Relaxed crystal structures

Mg11V6O26 (P-1), relaxed in r2SCAN+U:
{"group": "P-1", "cell": {"a": 7.987, "b": 8.212, "c": 8.55, "alpha": 106.54, "beta": 107.75, "gamma": 94.18}, "sites": [["Mg", "1a", 0, 0, 0], ["Mg", "2i", 0.1063, 0.7737, 0.2392], ["Mg", "2i", 0.1592, 0.3642, 0.1464], ["Mg", "2i", 0.2494, 0.5995, 0.5046], ["Mg", "2i", 0.2827, 0.1583, 0.8513], ["Mg", "2i", 0.5151, 0.261, 0.6621], ["V", "2i", 0.0746, 0.1798, 0.4364], ["V", "2i", 0.2536, 0.5973, 0.9309], ["V", "2i", 0.4275, 0.0976, 0.2474], ["O", "2i", -0.0061, -0.0072, 0.2469], ["O", "2i", 0.0884, 0.7766, 0.4789], ["O", "2i", 0.133, 0.3478, 0.3763], ["O", "2i", 0.1022, 0.7384, 0.9798], ["O", "2i", 0.166, 0.3825, 0.9112], ["O", "2i", 0.2497, 0.1401, 0.0831], ["O", "2i", 0.2537, 0.1672, 0.6017], ["O", "2i", 0.252, 0.5979, 0.2689], ["O", "2i", 0.2601, 0.5811, 0.7364], ["O", "2i", 0.3562, 0.9407, 0.3168], ["O", "2i", 0.4017, 0.9506, 0.8157], ["O", "2i", 0.4649, 0.6807, 0.0769], ["O", "2i", 0.4965, 0.2834, 0.4221]]}
